Relaxed crystal structures

TiPtGa (P63/mmc), no spin, relaxed in r2SCAN:
{"group": "P6_3/mmc", "cell": {"a": 4.384, "c": 5.472}, "sites": [["Ti", "2a", 0, 0, 0], ["Pt", "2c", "1/3", "2/3", 0.25], ["Ga", "2d", "1/3", "2/3", 0.75]]}

Pt2RhGa (I4/mmm), no spin, relaxed in r2SCAN:
{"group": "I4/mmm", "cell": {"a": 3.914, "c": 7.632}, "sites": [["Rh", "2a", 0, 0, 0], ["Ga", "2b", 0, 0, 0.5], ["Pt", "4d", 0, 0.5, 0.25]]}

Pt3Ga (I4/mcm), relaxed in r2SCAN:
{"group": "I4/mcm", "cell": {"a": 5.493, "c": 7.939}, "sites": [["Pt", "4a", 0, 0, 0.25], ["Ga", "4b", 0, 0.5, 0.25], ["Pt", "8h", 0.2059, 0.7059, 0]]}

Pt2CoGa (P4/mmm), relaxed in r2SCAN:
{"group": "P4/mmm", "cell": {"a": 3.926, "c": 3.644}, "sites": [["Ga", "1a", 0, 0, 0], ["Co", "1c", 0.5, 0.5, 0], ["Pt", "2e", 0, 0.5, 0.5]]}

Pt5CuGa2 (I4/mmm), no spin, relaxed in r2SCAN:
{"group": "I4/mmm", "cell": {"a": 5.551, "c": 7.536}, "sites": [["Cu", "2a", 0, 0, 0], ["Pt", "2b", 0, 0, 0.5], ["Ga", "4c", 0, 0.5, 0], ["Pt", "8f", 0.25, 0.25, 0.25]]}

Pt5CuGa2 (I4/mmm), relaxed in r2SCAN:
{"group": "I4/mmm", "cell": {"a": 5.552, "c": 7.536}, "sites": [["Cu", "2a", 0, 0, 0], ["Pt", "2b", 0, 0, 0.5], ["Ga", "4c", 0, 0.5, 0], ["Pt", "8f", 0.25, 0.25, 0.25]]}

NiPt5Ga2 (I4/mmm), relaxed in r2SCAN:
{"group": "I4/mmm", "cell": {"a": 5.517, "c": 7.584}, "sites": [["Ni", "2a", 0, 0, 0], ["Pt", "2b", 0, 0, 0.5], ["Ga", "4c", 0, 0.5, 0], ["Pt", "8f", 0.25, 0.25, 0.25]]}
